Relaxed crystal structures

La2PtP2 (P63/mmc), relaxed in r2SCAN:
{"group": "P6_3/mmc", "cell": {"a": 4.235, "c": 15.337}, "sites": [["La", "4f", "1/3", "2/3", 0.6157], ["Pt", "2b", 0, 0, 0.25], ["P", "2a", 0, 0, 0], ["P", "2c", "1/3", "2/3", 0.25]]}

K2PtP2 (Cmcm), relaxed in r2SCAN:
{"group": "Cmcm", "cell": {"a": 10.089, "b": 7.871, "c": 6.192}, "sites": [["K", "8g", 0.1972, 0.5721, 0.25], ["Pt", "4c", 0, 0.9471, 0.25], ["P", "8f", 0, 0.2249, 0.0647]]}

K2PtP2 (Cmcm), relaxed in r2SCAN:
{"group": "Cmcm", "cell": {"a": 5.796, "b": 17.434, "c": 5.398}, "sites": [["K", "4c", 0, 0.4213, 0.25], ["K", "4c", 0, 0.7176, 0.25], ["Pt", "4c", 0, 0.9794, 0.25], ["P", "8f", 0, 0.1189, 0.0467]]}

K2PtP2 (Cmcm), relaxed in r2SCAN:
{"group": "Cmcm", "cell": {"a": 6.3, "b": 13.979, "c": 6.006}, "sites": [["K", "4c", 0, 0.4234, 0.25], ["K", "4c", 0, 0.7905, 0.25], ["Pt", "4a", 0, 0, 0], ["P", "8g", 0.1732, 0.1096, 0.25]]}

KPtP (P213), relaxed in r2SCAN:
{"group": "P2_13", "cell": {"a": 6.457}, "sites": [["K", "4a", 0.1247, 0.1247, 0.1247], ["Pt", "4a", 0.3977, 0.3977, 0.3977], ["P", "4a", 0.8464, 0.8464, 0.8464]]}

Cs2PtP2 (Cmcm), relaxed in r2SCAN:
{"group": "Cmcm", "cell": {"a": 6.861, "b": 14.861, "c": 6.341}, "sites": [["Cs", "4c", 0, 0.4181, 0.25], ["Cs", "4c", 0, 0.7885, 0.25], ["Pt", "4a", 0, 0, 0], ["P", "8g", 0.1588, 0.0971, 0.25]]}

CsPtP (P21/c), relaxed in r2SCAN:
{"group": "P2_1/c", "cell": {"a": 7.394, "b": 6.76, "c": 7.504, "beta": 114.26}, "sites": [["Cs", "4e", 0.3515, 0.6289, 0.1345], ["Pt", "4e", 0.0537, 0.1253, 0.1623], ["P", "4e", 0.1567, 0.1468, 0.9095]]}

Cs2PtP6 (P-31m), relaxed in r2SCAN:
{"group": "P-31m", "cell": {"a": 8.155, "c": 4.531}, "sites": [["Cs", "2c", "1/3", "2/3", 0], ["Pt", "1a", 0, 0, 0], ["P", "6k", 0.2247, 0, 0.3604]]}

K2PtP4 (C2/m), relaxed in r2SCAN:
{"group": "C2/m", "cell": {"a": 10.312, "b": 5.207, "c": 6.31, "beta": 102.75}, "sites": [["K", "4i", 0.135, 0.5, 0.3661], ["Pt", "2a", 0, 0, 0], ["P", "8j", 0.1539, 0.2818, 0.8827]]}

Rb2PtP2 (Cmcm), relaxed in r2SCAN:
{"group": "Cmcm", "cell": {"a": 6.552, "b": 14.38, "c": 6.164}, "sites": [["Rb", "4c", 0, 0.4203, 0.25], ["Rb", "4c", 0, 0.7892, 0.25], ["Pt", "4a", 0, 0, 0], ["P", "8g", 0.1665, 0.1038, 0.25]]}

Cs2PtP2 (C2/m), relaxed in r2SCAN:
{"group": "C2/m", "cell": {"a": 14.344, "b": 13.829, "c": 8.31, "beta": 122.49}, "sites": [["Cs", "4i", 0.0942, 0, 0.3927], ["Cs", "4i", 0.5171, 0, 0.2448], ["Cs", "8j", 0.327, 0.2636, 0.3056], ["Pt", "8j", 0.1205, 0.1178, 0.0301], ["P", "4i", 0.2635, 0, 0.2259], ["P", "4i", 0.1988, 0, 0.9228], ["P", "8j", 0.0346, 0.2227, 0.1521]]}

Cs2PtP2 (C2/m), relaxed in r2SCAN:
{"group": "C2/m", "cell": {"a": 10.694, "b": 6.08, "c": 5.703, "beta": 107.94}, "sites": [["Cs", "4i", 0.3483, 0, 0.1725], ["Pt", "2a", 0, 0, 0], ["P", "4i", 0.0746, 0, 0.4173]]}
